Relaxed crystal structures

Ac2Ti3Si2O13 (Cm), relaxed in r2SCAN:
{"group": "Cm", "cell": {"a": 7.966, "b": 11.141, "c": 6.861, "beta": 123.73}, "sites": [["Ac", "4b", 0.2465, 0.2595, 0.014], ["Ti", "4b", 0.2489, 0.2446, 0.5131], ["Ti", "2a", 0.4853, 0, 0.0299], ["Si", "2a", 0.219, 0, 0.2505], ["Si", "2a", 0.6781, 0, 0.699], ["O", "2a", 0.447, 0, 0.4805], ["O", "4b", 0.109, 0.1252, 0.2412], ["O", "4b", 0.798, 0.1207, 0.7191], ["O", "2a", 0.2358, 0, 0.0226], ["O", "2a", 0.6835, 0, 0.9434], ["O", "4b", 0.5872, 0.1321, 0.2192], ["O", "4b", 0.3556, 0.1466, 0.7673], ["O", "4b", 0.4591, 0.261, 0.4844]]}

La2Ti3Si2O13 (P1), relaxed in r2SCAN:
{"group": "P1", "cell": {"a": 6.849, "b": 5.402, "c": 6.917, "alpha": 89.23, "beta": 110.98, "gamma": 90.35}, "sites": [["La", "1a", 0.28, 0.52, 0.26], ["La", "1a", 0.7596, 0.4811, 0.8404], ["Ti", "1a", 0.5151, -0.0022, 0.5469], ["Ti", "1a", 0.7704, 0.5152, 0.3395], ["Ti", "1a", 0.286, 0.4791, 0.7881], ["Si", "1a", 0.0041, 0.0092, 0.3147], ["Si", "1a", 0.0268, -0.0112, 0.7894], ["O", "1a", 0.0168, 0.0023, 0.5524], ["O", "1a", 0.2448, 0.0278, 0.32], ["O", "1a", 0.7834, -0.0287, 0.7793], ["O", "1a", 0.8892, 0.2599, 0.1952], ["O", "1a", 0.9141, 0.7491, 0.1987], ["O", "1a", 0.1385, 0.7404, 0.9126], ["O", "1a", 0.1166, 0.2478, 0.9076], ["O", "1a", 0.6102, 0.2982, 0.4503], ["O", "1a", 0.6087, 0.7733, 0.3889], ["O", "1a", 0.4105, 0.6954, 0.6427], ["O", "1a", 0.4181, 0.2239, 0.7087], ["O", "1a", 0.0001, 0.5045, 0.5628], ["O", "1a", 0.5078, 0.5018, 0.0424]]}

Ac2Ti3Si2O13 (Pm), relaxed in r2SCAN:
{"group": "Pm", "cell": {"a": 6.918, "b": 5.464, "c": 6.996, "beta": 110.69}, "sites": [["Ac", "1a", 0, 0, 0], ["Ac", "1a", 0.4889, 0, 0.5666], ["Ti", "1a", 0.0125, 0, 0.5212], ["Ti", "1a", 0.4973, 0, 0.0719], ["Ti", "1b", 0.2394, 0.5, 0.2776], ["Si", "1b", 0.7279, 0.5, 0.0451], ["Si", "1b", 0.7512, 0.5, 0.5144], ["O", "1a", 0.2283, 0, 0.7688], ["O", "1a", 0.7258, 0, 0.2882], ["O", "1b", 0.5094, 0.5, 0.5069], ["O", "1b", 0.7403, 0.5, 0.2799], ["O", "1b", 0.9677, 0.5, 0.0499], ["O", "2c", 0.1341, 0.2355, 0.4003], ["O", "2c", 0.3392, 0.2383, 0.1514], ["O", "2c", 0.6256, 0.2468, 0.9287], ["O", "2c", 0.852, 0.2485, 0.6333]]}

TiSiO4 (P3121), relaxed in r2SCAN:
{"group": "P3_121", "cell": {"a": 5.27, "c": 11.56}, "sites": [["Ti", "3a", 0.4689, 0, "1/3"], ["Si", "3b", 0.4689, 0, "5/6"], ["O", "6c", 0.4204, 0.2826, 0.3996], ["O", "6c", 0.4172, 0.2528, 0.8893]]}

Li2TiSiO5 (P4/nmm), relaxed in PBEsol:
{"group": "P4/nmm", "origin": 2, "cell": {"a": 6.427, "c": 4.392}, "sites": [["Li", "4e", 0, 0, 0.5], ["Ti", "2c", 0.25, 0.25, 0.0964], ["Si", "2a", 0.75, 0.25, 0], ["O", "8i", 0.25, 0.544, 0.219], ["O", "2c", 0.25, 0.25, 0.7079]]}

KNaTiO3 (C2/c), relaxed in HSE06:
{"group": "C2/c", "cell": {"a": 5.791, "b": 11.007, "c": 5.452, "beta": 97.08}, "sites": [["K", "4e", 0, 0.2378, 0.25], ["Na", "4e", 0, 0.9224, 0.25], ["Ti", "4e", 0, 0.553, 0.25], ["O", "4e", 0, 0.7122, 0.25], ["O", "8f", 0.2127, 0.4768, 0.4953]]}
